Relaxed structures from a DFT study of these cases:
- tricarbonyl(trimethylenemethane)ruthenium adsorbed on a full inhibitor layer of butanethiol (bound by BuSH → C4H9S* + ½ H2; 5.4 per nm²) on bare Pt(111)
- the reaction Ru(tmm)(CO)3 → Ru(tmm)(CO)2* + CO* (Ru(tmm)(CO)3 = tricarbonyl(trimethylenemethane)ruthenium) at a full inhibitor layer of butanethiol (bound by BuSH → C4H9S* + ½ H2; 5.4 per nm²) on bare Pt(111)
- the reaction Ru(tmm)(CO)3 → C7H5O3Ru* + H* (by C-H scission; Ru(tmm)(CO)3 = tricarbonyl(trimethylenemethane)ruthenium) at a full inhibitor layer of butanethiol (bound by BuSH → C4H9S* + ½ H2; 5.4 per nm²) on bare Pt(111)
- the reaction [C4H9S]* + Ru(tmm)(CO)3 → [C4H9S]Ru(tmm)(CO)2* + CO (Ru(tmm)(CO)3 = tricarbonyl(trimethylenemethane)ruthenium) at a full inhibitor layer of butanethiol (bound by BuSH → C4H9S* + ½ H2; 5.4 per nm²) on bare Pt(111)
- tricarbonyl(trimethylenemethane)ruthenium adsorbed on a full inhibitor layer of butanethiol (bound by BuSH → C4H9S* + ½ H2; 5.4 per nm²), less one molecule per cell, on bare Pt(111)
- the reaction Ru(tmm)(CO)3 → Ru(tmm)(CO)2* + CO* (Ru(tmm)(CO)3 = tricarbonyl(trimethylenemethane)ruthenium) at a full inhibitor layer of butanethiol (bound by BuSH → C4H9S* + ½ H2; 5.4 per nm²), less one molecule per cell, on bare Pt(111)
- the reaction Ru(tmm)(CO)3 → C7H5O3Ru* + H* (by C-H scission; Ru(tmm)(CO)3 = tricarbonyl(trimethylenemethane)ruthenium) at a full inhibitor layer of butanethiol (bound by BuSH → C4H9S* + ½ H2; 5.4 per nm²), less one molecule per cell, on bare Pt(111)
- the reaction [C4H9S]* + Ru(tmm)(CO)3 → [C4H9S]Ru(tmm)(CO)2* + CO (Ru(tmm)(CO)3 = tricarbonyl(trimethylenemethane)ruthenium) at a full inhibitor layer of butanethiol (bound by BuSH → C4H9S* + ½ H2; 5.4 per nm²), less one molecule per cell, on bare Pt(111)

They can include metastable forms and reference structures, such as a clean host or a free molecule. Learned potentials proposed many of the starting structures, and made any amorphous part.

A slab (C39H78O3Pt100RuS8), relaxed in r2SCAN+rVV10 with the first 50 atoms held:
229
Lattice="13.878 0 0 -6.939 12.0187 0 0 0 32.5" pbc="T T F"
Pt 0 1.602 6
Pt 2.776 1.602 6
Pt 5.551 1.602 6
Pt 8.327 1.602 6
Pt 11.102 1.602 6
Pt -1.388 4.006 6
Pt 1.388 4.006 6
Pt 4.163 4.006 6
Pt 6.939 4.006 6
Pt 9.715 4.006 6
Pt -2.776 6.41 6
Pt 0 6.41 6
Pt 2.776 6.41 6
Pt 5.551 6.41 6
Pt 8.327 6.41 6
Pt -4.163 8.814 6
Pt -1.388 8.814 6
Pt 1.388 8.814 6
Pt 4.163 8.814 6
Pt 6.939 8.814 6
Pt -5.551 11.217 6
Pt -2.776 11.217 6
Pt 0 11.217 6
Pt 2.776 11.217 6
Pt 5.551 11.217 6
Pt 1.388 0.801 8.266
Pt 4.163 0.801 8.266
Pt 6.939 0.801 8.266
Pt 9.715 0.801 8.266
Pt 12.49 0.801 8.266
Pt 0 3.205 8.266
Pt 2.776 3.205 8.266
Pt 5.551 3.205 8.266
Pt 8.327 3.205 8.266
Pt 11.102 3.205 8.266
Pt -1.388 5.609 8.266
Pt 1.388 5.609 8.266
Pt 4.163 5.609 8.266
Pt 6.939 5.609 8.266
Pt 9.715 5.609 8.266
Pt -2.776 8.012 8.266
Pt 0 8.012 8.266
Pt 2.776 8.012 8.266
Pt 5.551 8.012 8.266
Pt 8.327 8.012 8.266
Pt -4.163 10.416 8.266
Pt -1.388 10.416 8.266
Pt 1.388 10.416 8.266
Pt 4.163 10.416 8.266
Pt 6.939 10.416 8.266
Pt -1.351 2.382 10.458
Pt 4.143 2.402 10.462
Pt 6.984 2.422 10.524
Pt 9.716 2.441 10.549
Pt -2.764 4.81 10.495
Pt 0.048 4.801 10.467
Pt 5.555 4.849 10.506
Pt 8.324 4.795 10.503
Pt 2.789 4.854 10.508
Pt -4.156 7.204 10.494
Pt 1.47 7.242 10.539
Pt 6.887 7.234 10.531
Pt 0.035 9.56 10.49
Pt 8.314 9.568 10.51
Pt 4.169 11.949 10.523
Pt -4.155 12.001 10.493
Pt -1.393 11.982 10.452
Pt 1.429 12.009 10.474
Pt 6.923 11.985 10.501
Pt 1.414 2.38 10.641
Pt -1.416 7.213 10.557
Pt -2.774 9.603 10.637
Pt 2.81 9.593 10.719
Pt 4.184 7.242 10.824
Pt 5.559 9.6 10.751
Pt 5.573 1.595 12.641
Pt -0.014 11.222 12.648
Pt 11.124 1.611 12.668
Pt 4.156 3.936 12.683
Pt -1.329 3.983 12.686
Pt 8.332 6.332 12.654
Pt 0.059 6.388 12.688
Pt -5.514 11.181 12.682
Pt 0.042 1.614 12.85
Pt 6.966 3.924 12.846
Pt 2.792 1.571 12.915
Pt 8.315 1.601 12.856
Pt 1.4 3.927 12.869
Pt 9.786 3.952 12.899
Pt -2.643 6.385 12.869
Pt -4.058 8.772 12.855
Pt -1.347 8.816 12.918
Pt -2.743 11.164 12.88
Pt 2.759 11.236 12.923
Pt 5.534 6.336 13.045
Pt 2.821 6.372 13.043
Pt 1.426 8.804 12.992
Pt 6.946 8.867 12.99
Pt 5.575 11.214 12.961
Pt 4.139 8.894 13.367
H 5.623 7.884 13.87
S 8.464 8.205 14.57
S 8.681 0.31 14.712
S 3.593 0.37 14.708
S 12.901 0.698 14.664
S 6.019 4.799 14.717
S 1.724 5.201 14.717
S 10.372 5.279 14.685
S -0.043 9.114 14.756
H 5.91 0.98 15.1
C 3.811 9.434 15.22
H -6 11.41 15.213
H 10.275 2.008 15.25
H 3.804 10.506 15.39
H 2.855 3.224 15.482
H -1.255 4.861 15.537
C 4.977 1.139 15.647
H -1.011 7.066 15.588
C 0.438 0.209 15.727
H 1.108 1.073 15.722
H 4.776 2.213 15.669
H 11.583 3.446 15.71
H -4.51 10.146 15.718
C 9.788 1.238 15.848
C -2.257 4.531 15.827
C 2.737 4.216 15.918
H 8.085 4.55 15.889
H 4.118 6.789 15.855
H 3.722 4.682 15.97
H 7.518 6.219 15.992
H 0.699 7.22 16
C -0.253 7.749 15.976
C -5.046 9.25 16.035
C 7.208 5.175 16.068
H 10.556 0.54 16.197
C 3.124 8.676 16.177
C 3.444 7.322 16.515
H -3.296 8.124 16.504
H 7.863 9.518 16.461
H 8.113 2.341 16.641
C 5.05 0.556 17.049
C 9.001 1.815 17.016
H 2.685 6.722 17.002
C -4.232 8.406 16.997
H -1.554 11.53 16.999
H 2.262 10.436 17.111
H 6.218 11.06 17.1
C 6.929 11.892 17.128
C -2.652 4.969 17.235
H 9.119 7.471 17.199
C 2.435 9.375 17.233
H -0.404 1.984 17.277
H 6.04 3.874 17.328
C 2.042 4.192 17.282
H 10.141 4.861 17.35
C -0.602 8.345 17.34
H 1.438 3.282 17.374
C 6.526 4.857 17.389
H 1.327 5.022 17.351
H -2.45 6.038 17.355
H -1.678 8.488 17.422
H -0.176 9.35 17.412
H 9.634 2.577 17.489
H -3.889 11.919 17.5
H 7.905 0.066 17.621
H 5.842 1.106 17.572
H 5.721 5.581 17.561
H 3.283 1.62 17.677
H 1.656 8.838 17.74
H -6.071 11.522 17.672
C 3.76 0.65 17.86
H 12.199 0.996 17.938
C -0.591 1.082 17.87
Ru 4.364 8.747 17.948
C 8.608 0.78 18.064
H 11.711 3.108 18.166
C 6.169 8.18 18.177
H -3.166 9.87 18.167
H 9.499 0.209 18.339
C -1.965 4.168 18.335
H -0.877 4.28 18.261
H 0.894 7.108 18.297
C -3.97 9.142 18.312
H 3.759 3.493 18.395
H 3.588 5.227 18.352
H 8.165 4.009 18.485
C 3.019 4.298 18.453
H 8.113 5.755 18.541
C -0.104 7.503 18.519
O 7.223 7.901 18.545
C 7.487 4.861 18.574
H -0.738 6.62 18.639
H -4.857 9.722 18.585
C 4.583 10.352 18.954
H 7.119 1.981 19.1
H 1.086 1.404 19.18
H -2.758 7.585 19.209
C 4.011 0.465 19.35
C 0.006 1.26 19.256
C 8.007 1.385 19.324
C 3.702 7.83 19.439
C -3.627 8.196 19.453
H -2.37 11.563 19.541
C -2.444 4.549 19.73
H 9.42 7.52 19.655
H 0.689 9.103 19.745
O 4.557 11.243 19.681
H 4.604 1.292 19.751
H 8.724 2.041 19.824
H -0.414 2.125 19.774
C 2.322 4.266 19.804
H 10.347 4.454 19.806
C -0.045 8.296 19.819
H -0.169 0.38 19.878
H 3.081 0.413 19.918
H 6.088 3.93 19.949
C 6.745 4.803 19.902
H 1.575 5.063 19.875
H 7.714 0.608 20.033
H 1.811 3.316 19.965
H -2.191 5.581 19.98
H 6.119 5.69 20.035
H -1.009 8.749 20.052
O 3.31 7.286 20.373
H -3.406 8.741 20.373
H -1.998 3.906 20.492
H 3.032 4.412 20.619
H 7.434 4.748 20.747
H 0.245 7.664 20.661

A slab (C39H78O3Pt100RuS8), relaxed in r2SCAN+rVV10 with the first 50 atoms held:
229
Lattice="13.878 0 0 -6.939 12.0187 0 0 0 32.5" pbc="T T F"
Pt 0 1.602 6
Pt 2.776 1.602 6
Pt 5.551 1.602 6
Pt 8.327 1.602 6
Pt 11.102 1.602 6
Pt -1.388 4.006 6
Pt 1.388 4.006 6
Pt 4.163 4.006 6
Pt 6.939 4.006 6
Pt 9.715 4.006 6
Pt -2.776 6.41 6
Pt 0 6.41 6
Pt 2.776 6.41 6
Pt 5.551 6.41 6
Pt 8.327 6.41 6
Pt -4.163 8.814 6
Pt -1.388 8.814 6
Pt 1.388 8.814 6
Pt 4.163 8.814 6
Pt 6.939 8.814 6
Pt -5.551 11.217 6
Pt -2.776 11.217 6
Pt 0 11.217 6
Pt 2.776 11.217 6
Pt 5.551 11.217 6
Pt 1.388 0.801 8.266
Pt 4.163 0.801 8.266
Pt 6.939 0.801 8.266
Pt 9.715 0.801 8.266
Pt 12.49 0.801 8.266
Pt 0 3.205 8.266
Pt 2.776 3.205 8.266
Pt 5.551 3.205 8.266
Pt 8.327 3.205 8.266
Pt 11.102 3.205 8.266
Pt -1.388 5.609 8.266
Pt 1.388 5.609 8.266
Pt 4.163 5.609 8.266
Pt 6.939 5.609 8.266
Pt 9.715 5.609 8.266
Pt -2.776 8.012 8.266
Pt 0 8.012 8.266
Pt 2.776 8.012 8.266
Pt 5.551 8.012 8.266
Pt 8.327 8.012 8.266
Pt -4.163 10.416 8.266
Pt -1.388 10.416 8.266
Pt 1.388 10.416 8.266
Pt 4.163 10.416 8.266
Pt 6.939 10.416 8.266
Pt -1.357 2.379 10.462
Pt 4.135 2.408 10.46
Pt 6.99 2.41 10.505
Pt -2.768 4.821 10.49
Pt 0.05 4.808 10.462
Pt 8.321 4.79 10.493
Pt 2.788 4.86 10.512
Pt 5.544 4.854 10.501
Pt -4.159 7.219 10.492
Pt 1.468 7.248 10.535
Pt 6.879 7.237 10.521
Pt 0.025 9.562 10.491
Pt 8.314 9.579 10.516
Pt -4.161 12.006 10.505
Pt -1.406 11.979 10.45
Pt 1.428 12.009 10.474
Pt 4.172 11.963 10.525
Pt 6.925 11.991 10.501
Pt 1.412 2.383 10.647
Pt 9.727 2.437 10.556
Pt -1.426 7.225 10.562
Pt -2.782 9.614 10.667
Pt 2.816 9.602 10.699
Pt 5.561 9.6 10.73
Pt 4.177 7.249 10.846
Pt 5.57 1.602 12.617
Pt 8.312 6.358 12.633
Pt -0.031 11.237 12.639
Pt 11.105 1.641 12.709
Pt 4.141 3.95 12.695
Pt -1.333 4.004 12.663
Pt 0.041 6.413 12.681
Pt -5.53 11.201 12.7
Pt 6.953 3.941 12.796
Pt 0.052 1.627 12.851
Pt 2.791 1.584 12.937
Pt 8.322 1.616 12.86
Pt 1.398 3.94 12.87
Pt 9.763 3.984 12.881
Pt -2.668 6.409 12.871
Pt -4.08 8.784 12.883
Pt -1.364 8.835 12.949
Pt -2.771 11.183 12.924
Pt 2.758 11.225 12.906
Pt 5.58 11.177 12.925
Pt 1.425 8.819 12.961
Pt 6.96 8.842 12.987
Pt 5.534 6.346 13.063
Pt 2.813 6.389 13.057
Pt 4.133 8.884 13.385
H 5.622 7.894 13.886
S 12.728 0.738 14.553
S 8.45 8.309 14.64
S 8.655 0.291 14.691
S 5.943 4.713 14.674
S 1.637 5.248 14.703
S 10.315 5.302 14.671
S 0.013 9.178 14.733
S 3.585 0.434 14.76
H 5.913 1.028 14.924
H -1.287 4.609 15.138
C 3.9 9.455 15.263
H -5.083 10.587 15.334
H 3.918 10.533 15.396
C 5.049 1.199 15.574
H 10.029 2.045 15.633
H 4.861 2.277 15.607
H -0.656 7.038 15.629
H 0.997 0.547 15.668
H 11.405 3.444 15.736
C -2.237 4.509 15.675
H 2.517 3.257 15.754
H 3.982 6.798 15.773
H 7.844 3.952 15.893
C -5.186 9.64 15.861
C -0.038 0.456 16
C 9.711 1.065 15.988
C 2.532 4.312 16.039
H 3.57 4.65 16.049
H 7.727 5.715 15.993
C -0.047 7.859 16.006
H -3.081 9.507 16.026
H 10.602 0.438 16.084
C 7.16 4.789 16.061
H 0.979 7.504 16.098
C 3.21 8.755 16.27
H 6.705 11.454 16.336
C 3.498 7.379 16.55
H 7.784 9.668 16.464
H -0.403 2.477 16.621
C -3.946 9.31 16.67
H -1.941 6.209 16.947
H -3.927 8.238 16.905
H -1.763 11.55 16.936
C 5.293 0.62 16.959
C -2.18 5.148 17.05
C -0.402 1.474 17.064
H 6.344 0.801 17.2
H 5.726 3.74 17.242
H 2.847 6.844 17.225
C 8.933 1.114 17.295
H 8.223 1.949 17.269
C 6.352 4.633 17.341
H 1.403 5.611 17.333
C -0.551 8.471 17.308
H -1.638 8.567 17.269
H 2.691 10.57 17.343
H 8.325 0.206 17.383
H 12.455 1.288 17.411
H 0.932 3.948 17.439
C 1.809 4.596 17.357
H 5.657 5.475 17.432
H 9.639 5.617 17.422
H -0.159 9.494 17.392
C 2.792 9.496 17.436
C 6.532 7.907 17.467
H -1.338 4.691 17.588
O 7.567 7.412 17.555
Ru 4.826 8.746 17.661
H -4.045 11.172 17.718
H 3.377 1.066 17.835
H 10.074 3.975 17.827
C 10.428 5.01 17.874
C 4.434 1.252 18.042
H 1.501 1.9 17.951
H 4.559 2.336 17.979
C -3.847 10.124 17.957
H 2.094 9.028 18.117
C 0.556 1.44 18.252
H -2.813 10.083 18.311
H 3.661 4.923 18.398
H 0.789 0.405 18.515
H 10.54 0.382 18.507
C 9.825 1.209 18.528
H 10.426 2.124 18.496
H 7.864 3.666 18.524
H -0.579 6.694 18.547
C 5.459 10.338 18.496
C 2.695 4.446 18.594
C 7.176 4.511 18.618
H 0.93 7.558 18.57
C -0.154 7.7 18.563
H 7.798 5.397 18.738
H 2.912 3.389 18.767
H 8.059 9.764 18.81
C -4.767 9.676 19.083
H -0.325 3.175 19.206
O 5.715 11.225 19.182
C 10.641 5.428 19.322
C 4.482 7.948 19.325
C 4.79 0.79 19.447
H -2.922 6.473 19.382
H -4.586 8.632 19.35
C -0.023 2.156 19.463
H -2.296 11.734 19.567
H 5.839 1.004 19.67
C 9.029 1.15 19.825
H -0.909 1.634 19.827
H 5.664 3.448 19.764
H -2.459 4.822 19.795
H 1.989 6.137 19.755
C -0.582 8.423 19.832
H 8.465 0.216 19.888
H 8.314 1.974 19.893
C 6.299 4.333 19.85
C 2.086 5.055 19.85
H 9.73 5.322 19.914
H -1.668 8.551 19.865
H -0.134 9.419 19.884
H 5.643 5.194 19.994
H -4.611 10.288 19.975
H 1.093 4.651 20.053
H 4.181 1.295 20.201
H 0.696 2.217 20.282
O 4.277 7.488 20.357
H 9.684 1.204 20.696
H 2.713 4.862 20.723
H -0.285 7.872 20.726
H 6.902 4.223 20.754

A slab (C32H72Pt100S8), relaxed in r2SCAN+rVV10 with the first 50 atoms held:
212
Lattice="13.878 0 0 -6.939 12.0187 0 0 0 27.5" pbc="T T F"
Pt 0 1.602 6
Pt 2.776 1.602 6
Pt 5.551 1.602 6
Pt 8.327 1.602 6
Pt 11.102 1.602 6
Pt -1.388 4.006 6
Pt 1.388 4.006 6
Pt 4.163 4.006 6
Pt 6.939 4.006 6
Pt 9.715 4.006 6
Pt -2.776 6.41 6
Pt 0 6.41 6
Pt 2.776 6.41 6
Pt 5.551 6.41 6
Pt 8.327 6.41 6
Pt -4.163 8.814 6
Pt -1.388 8.814 6
Pt 1.388 8.814 6
Pt 4.163 8.814 6
Pt 6.939 8.814 6
Pt -5.551 11.217 6
Pt -2.776 11.217 6
Pt 0 11.217 6
Pt 2.776 11.217 6
Pt 5.551 11.217 6
Pt 1.388 0.801 8.266
Pt 4.163 0.801 8.266
Pt 6.939 0.801 8.266
Pt 9.715 0.801 8.266
Pt 12.49 0.801 8.266
Pt 0 3.205 8.266
Pt 2.776 3.205 8.266
Pt 5.551 3.205 8.266
Pt 8.327 3.205 8.266
Pt 11.102 3.205 8.266
Pt -1.388 5.609 8.266
Pt 1.388 5.609 8.266
Pt 4.163 5.609 8.266
Pt 6.939 5.609 8.266
Pt 9.715 5.609 8.266
Pt -2.776 8.012 8.266
Pt 0 8.012 8.266
Pt 2.776 8.012 8.266
Pt 5.551 8.012 8.266
Pt 8.327 8.012 8.266
Pt -4.163 10.416 8.266
Pt -1.388 10.416 8.266
Pt 1.388 10.416 8.266
Pt 4.163 10.416 8.266
Pt 6.939 10.416 8.266
Pt 8.369 0.008 10.483
Pt -1.349 2.381 10.474
Pt 4.141 2.387 10.464
Pt -2.762 4.815 10.502
Pt 0.04 4.8 10.476
Pt 2.771 4.817 10.509
Pt 5.576 4.794 10.494
Pt 8.344 4.785 10.489
Pt -4.158 7.223 10.494
Pt 1.432 7.237 10.523
Pt 6.886 7.227 10.504
Pt -0.007 9.567 10.485
Pt 8.333 9.59 10.516
Pt -4.157 12.007 10.515
Pt -1.407 11.98 10.45
Pt 4.184 11.975 10.529
Pt 6.94 12.01 10.511
Pt 7.018 2.413 10.55
Pt 9.75 2.429 10.582
Pt -1.432 7.217 10.574
Pt 4.164 7.184 10.645
Pt 2.787 9.622 10.608
Pt 1.414 2.387 10.677
Pt -2.786 9.605 10.69
Pt 5.585 9.619 10.666
Pt 5.581 1.593 12.629
Pt 8.309 6.358 12.618
Pt -0.021 11.233 12.627
Pt 11.138 1.62 12.737
Pt 4.169 3.94 12.683
Pt -1.328 3.996 12.697
Pt 0.017 6.401 12.707
Pt -5.541 11.196 12.708
Pt 0.074 1.622 12.879
Pt 8.34 1.574 12.909
Pt 1.42 3.945 12.915
Pt 6.984 3.924 12.876
Pt 9.769 3.95 12.896
Pt -2.693 6.409 12.88
Pt 5.529 6.378 12.928
Pt -4.108 8.798 12.921
Pt 1.428 8.816 12.902
Pt 4.164 8.784 12.904
Pt 6.917 8.774 12.95
Pt -2.774 11.17 12.931
Pt 2.817 11.174 12.913
Pt 2.81 1.585 12.969
Pt 2.831 6.414 12.963
Pt -1.374 8.818 12.981
Pt 5.593 11.103 12.967
S 12.739 0.711 14.546
S 5.937 4.906 14.633
S 10.199 5.34 14.65
S 8.37 8.332 14.645
S 8.756 0.209 14.699
S 1.678 5.368 14.661
S 0.07 9.256 14.685
S 3.626 0.413 14.777
H 6.003 0.627 15.04
H -1.461 4.582 15.264
H -5.396 10.63 15.347
H 5.185 2.162 15.39
H 10.345 1.839 15.515
C 5.163 1.082 15.566
H 3.706 4.546 15.742
H 7.84 5.998 15.691
H 0.956 0.515 15.787
C -2.416 4.655 15.796
H -0.286 7.126 15.812
H 5.911 7.527 15.94
C -5.436 9.678 15.876
C 9.833 0.989 15.962
H 11.131 3.644 16.047
C 2.652 4.588 16.027
C 6.877 5.622 16.032
C -0.092 0.599 16.078
H 2.275 3.564 16.113
C 0.194 8.067 16.076
H -3.329 9.621 16.131
H 10.578 0.232 16.225
H 1.266 7.883 16.185
H 0.036 2.717 16.402
H 7.5 9.609 16.429
H 6.527 11.706 16.591
H 7.039 4.781 16.717
H -2.062 6.553 16.73
C 6.009 6.702 16.655
H 4.995 6.314 16.801
C -4.217 9.466 16.756
C -0.358 1.834 16.92
H 8.314 2.196 16.882
C 5.21 0.757 17.048
H 12.439 1.986 17.009
C -2.332 5.536 17.032
H 2.772 6.424 17.138
H -4.183 8.421 17.092
C 8.987 1.375 17.162
H -1.472 8.794 17.235
H -1.961 11.718 17.207
C 2.4 5.403 17.287
H 9.471 6.043 17.266
C -0.38 8.74 17.315
H -0.026 9.778 17.347
H 8.35 0.529 17.443
H 6.246 0.894 17.378
H 1.317 5.499 17.44
H 3.278 1.564 17.51
H -4.245 11.432 17.613
H 4.598 2.692 17.681
H -1.507 5.163 17.653
C 4.307 1.654 17.875
C 10.269 5.593 17.864
H 7.546 7.62 17.853
H 5.519 9.127 17.872
C 6.537 7.216 17.988
C -4.175 10.397 17.965
H 10.515 2.583 18.083
H 9.935 4.576 18.096
H 1.322 1.598 18.255
C 0.236 1.725 18.322
C 9.829 1.779 18.368
H 4.121 4.774 18.421
H -3.192 10.3 18.439
C 3.031 4.807 18.54
H 2.706 3.767 18.642
H -0.37 7.023 18.623
C 0.018 8.047 18.614
H 1.109 7.961 18.649
C 5.614 8.284 18.563
H 7.623 10.276 18.593
H 10.462 0.934 18.665
H 0.27 3.857 18.708
H 6.631 6.383 18.695
H 4.61 7.88 18.715
H -0.146 0.818 18.804
H -3.118 7.41 18.936
C -5.255 10.139 19.006
C -0.094 2.94 19.178
C -3.424 6.383 19.152
H -1.175 3.043 19.308
H 8.346 3.079 19.269
C 4.369 1.369 19.367
H -5.194 9.118 19.394
C 8.971 2.224 19.544
H 5.973 8.666 19.519
H 4.057 0.345 19.587
H 5.388 1.491 19.742
H 9.531 6.426 19.734
H 3.008 6.617 19.742
C 2.672 5.579 19.802
H -2.649 5.938 19.782
C -0.476 8.8 19.841
H -1.566 8.879 19.844
H 8.305 1.42 19.867
H 3.724 2.043 19.936
H -0.074 9.817 19.861
H -5.154 10.825 19.851
H 1.591 5.594 19.957
H 0.36 2.873 20.169
H 9.58 2.519 20.401
H 3.133 5.132 20.685
H -0.177 8.303 20.766

A slab (C38H78O2Pt100RuS8), relaxed in r2SCAN+rVV10 with the first 50 atoms held:
227
Lattice="13.878 0 0 -6.939 12.0187 0 0 0 32.5" pbc="T T F"
Pt 0 1.602 6
Pt 2.776 1.602 6
Pt 5.551 1.602 6
Pt 8.327 1.602 6
Pt 11.102 1.602 6
Pt -1.388 4.006 6
Pt 1.388 4.006 6
Pt 4.163 4.006 6
Pt 6.939 4.006 6
Pt 9.715 4.006 6
Pt -2.776 6.41 6
Pt 0 6.41 6
Pt 2.776 6.41 6
Pt 5.551 6.41 6
Pt 8.327 6.41 6
Pt -4.163 8.814 6
Pt -1.388 8.814 6
Pt 1.388 8.814 6
Pt 4.163 8.814 6
Pt 6.939 8.814 6
Pt -5.551 11.217 6
Pt -2.776 11.217 6
Pt 0 11.217 6
Pt 2.776 11.217 6
Pt 5.551 11.217 6
Pt 1.388 0.801 8.266
Pt 4.163 0.801 8.266
Pt 6.939 0.801 8.266
Pt 9.715 0.801 8.266
Pt 12.49 0.801 8.266
Pt 0 3.205 8.266
Pt 2.776 3.205 8.266
Pt 5.551 3.205 8.266
Pt 8.327 3.205 8.266
Pt 11.102 3.205 8.266
Pt -1.388 5.609 8.266
Pt 1.388 5.609 8.266
Pt 4.163 5.609 8.266
Pt 6.939 5.609 8.266
Pt 9.715 5.609 8.266
Pt -2.776 8.012 8.266
Pt 0 8.012 8.266
Pt 2.776 8.012 8.266
Pt 5.551 8.012 8.266
Pt 8.327 8.012 8.266
Pt -4.163 10.416 8.266
Pt -1.388 10.416 8.266
Pt 1.388 10.416 8.266
Pt 4.163 10.416 8.266
Pt 6.939 10.416 8.266
Pt 4.137 2.389 10.466
Pt 7.003 2.41 10.548
Pt 12.494 2.388 10.482
Pt -2.767 4.832 10.508
Pt 0.017 4.822 10.463
Pt 2.779 4.847 10.494
Pt 5.563 4.801 10.49
Pt 8.342 4.776 10.484
Pt -4.141 7.23 10.505
Pt 1.42 7.216 10.513
Pt 6.896 7.212 10.487
Pt -0.002 9.559 10.497
Pt 8.329 9.582 10.502
Pt -4.141 11.989 10.51
Pt -1.389 11.969 10.471
Pt 1.412 12.001 10.494
Pt 6.908 11.981 10.494
Pt 1.396 2.334 10.559
Pt 9.753 2.417 10.62
Pt -1.419 7.234 10.633
Pt 2.833 9.617 10.616
Pt 4.16 11.998 10.556
Pt 4.168 7.219 10.664
Pt -2.78 9.616 10.698
Pt 5.555 9.597 10.656
Pt 5.558 1.571 12.647
Pt 8.308 6.368 12.619
Pt 4.118 3.943 12.688
Pt -1.318 4.02 12.712
Pt 1.389 4.003 12.727
Pt -5.557 11.204 12.685
Pt -0.048 11.151 12.708
Pt 0.043 1.632 12.776
Pt 11.066 1.678 12.835
Pt 0.051 6.386 12.798
Pt 1.366 8.78 12.797
Pt 2.744 1.611 12.908
Pt 8.291 1.582 12.89
Pt 6.935 3.93 12.866
Pt 9.721 4.003 12.886
Pt -2.669 6.414 12.912
Pt 5.496 6.368 12.88
Pt -4.11 8.834 12.913
Pt 6.917 8.759 12.863
Pt 2.751 11.132 12.902
Pt 5.567 11.068 12.9
Pt 2.77 6.384 12.993
Pt -2.777 11.196 12.951
Pt -1.353 8.785 13.069
Pt 4.111 8.762 13.162
S 12.575 0.776 14.417
S 8.568 0.154 14.624
S 5.936 4.953 14.641
S 8.326 8.412 14.625
S 10.216 5.329 14.663
S 3.47 0.447 14.756
H 5.704 1.356 15.015
H 2.429 3.831 15.08
S 2.098 6.163 15.193
C 4.53 8.598 15.158
H 1.807 9.37 15.238
H 4.898 7.578 15.302
S -0.944 9.179 15.262
H 5.399 9.256 15.283
H 11.422 3.397 15.474
C 4.799 1.377 15.636
H 7.387 10.436 15.581
H 0.745 0.794 15.704
H 4.452 2.413 15.675
H -1.545 4.895 15.738
H 7.984 5.755 15.706
H 10.001 1.748 15.78
C -2.529 4.432 15.814
C -0.246 1.211 15.905
H -0.174 2.302 15.858
C 2.671 4.555 15.867
H -3.258 8.979 15.863
C 8.186 9.759 15.889
H -4.755 10.32 15.895
C 9.576 0.779 16.043
H 3.759 4.578 15.973
C 6.946 5.629 16.013
H 10.388 0.055 16.152
H 6.527 6.62 16.212
H -2.385 7.499 16.213
C 2.263 9.387 16.225
C -2.333 8.588 16.278
C 3.633 8.957 16.303
H 1.904 10.178 16.874
H -1.451 11.828 16.931
C 5.085 0.824 17.021
H 7.364 3.797 17.053
H 0.917 4.394 17.109
C 13.026 0.729 17.205
H 9.747 4.085 17.2
C 1.991 4.192 17.17
C 10.737 4.561 17.201
C 6.8 4.722 17.223
O -0.649 6.425 17.23
C 0.382 6.926 17.152
H 6.865 8.725 17.212
C 7.906 9.058 17.211
H 6.03 11.652 17.212
H 1.013 12.011 17.21
C 8.678 0.812 17.271
H 11.995 1.082 17.281
H 8.08 1.73 17.26
H 2.078 3.107 17.298
H 5.75 4.418 17.337
Ru 2.151 7.546 17.276
H 8.509 8.144 17.264
H 5.889 1.44 17.442
H 10.567 5.622 17.417
H 3.145 0.134 17.65
C 4.136 8.696 17.585
H 5.063 8.141 17.676
C -2.108 9.063 17.716
H -2.507 10.077 17.819
H 3.432 1.835 17.941
H -1.031 9.152 17.913
C 3.906 0.848 17.983
H 11.694 2.88 18.123
H 2.761 5.965 18.25
H 0.973 0.881 18.348
C 11.586 3.951 18.308
H -1.285 4.373 18.265
H -6.229 10.859 18.349
C -0.062 1.231 18.413
H -0.011 2.323 18.37
C 2.597 4.853 18.394
H 8.31 5.701 18.41
H 3.884 9.323 18.432
C -5.71 9.906 18.447
H 3.63 4.505 18.52
C 7.263 5.394 18.511
H -3.774 7.973 18.549
H -4.644 10.145 18.502
H 3.176 11.859 18.54
C 9.431 0.697 18.592
H 10.062 1.58 18.738
H 6.688 6.316 18.659
H -2.231 7.181 18.737
C -2.721 8.156 18.781
C 1.735 8.366 18.89
C 4.323 0.553 19.417
H -2.066 11.63 19.483
H 7.671 3.562 19.588
H 0.784 5.031 19.561
C 13.193 0.802 19.735
C 10.991 4.177 19.691
C 7.101 4.484 19.72
C 1.8 4.643 19.667
H 6.643 9.022 19.711
C 7.721 9.212 19.727
H 0.959 11.632 19.673
C 8.487 0.528 19.775
H 12.187 1.216 19.843
H 4.982 1.34 19.796
H 7.785 1.363 19.841
H 9.997 3.728 19.772
H 6.168 11.733 19.801
H 1.726 3.575 19.889
H 6.053 4.203 19.862
H -2.992 5.244 19.901
H 8.222 8.248 19.85
O 1.413 8.871 19.874
H 3.461 0.486 20.086
C -2.59 8.724 20.187
H -3.136 9.665 20.29
H -1.542 8.921 20.431
H 11.617 3.741 20.473
H 2.263 5.134 20.524
H -0.091 1.142 20.587
H 7.448 4.961 20.639
H 7.939 9.816 20.61
H 9.03 0.472 20.72
H -2.982 8.031 20.936
